Relaxed point defects in TaWSi4 (P6222)

Each is one defect in a periodic cell, named by the atoms that it adds and removes. Nearby atoms may have rearranged, and its site needn't be the most stable one. Unless it was free, the lattice is the bulk crystal's, which may come from another functional.

One interstitial H atom (HSi24Ta6W6), relaxed in r2SCAN with the lattice free:
37
Lattice="-0.0074 0 -6.5579 -4.7012 -8.122 -0.0054 -4.7012 8.122 -0.0054" pbc="T T T"
Si -7.048 -2.754 -6.559
Ta -7.039 0 -6.565
Si -7.015 2.737 -6.544
Si -6.028 -4.664 -4.457
Si -3.48 -3.383 -4.404
W -5.894 -2.032 -4.383
Si -8.269 -0.655 -4.385
Si -3.58 -0.67 -4.376
Si -1.135 0.633 -4.385
Si -5.825 0.659 -4.37
Ta -8.207 2.042 -4.371
W -3.516 2.024 -4.381
Si -5.903 3.407 -4.376
Si -3.525 4.718 -4.384
Ta -5.887 6.079 -4.386
H -4.702 -5.089 -3.288
Si -5.924 -3.383 -2.171
Ta -8.218 -2.043 -2.194
W -3.509 -2.032 -2.192
Si -5.824 -0.67 -2.2
Si -1.135 -0.655 -2.19
Si -8.269 0.633 -2.19
Si -3.578 0.659 -2.205
W -5.888 2.024 -2.194
Ta -1.197 2.042 -2.204
Si -3.501 3.407 -2.199
Si -5.879 4.718 -2.191
Si -3.376 -4.664 -2.119
Si -4.698 -6.804 -0.009
W -4.698 -4.087 -0.009
Si -2.356 -2.754 -0.016
Si -4.698 -1.316 -0.009
Ta -2.365 0 -0.01
Si -4.698 1.307 -0.009
Si -2.389 2.737 -0.031
W -4.698 4.071 -0.009
Si -4.698 6.821 -0.009
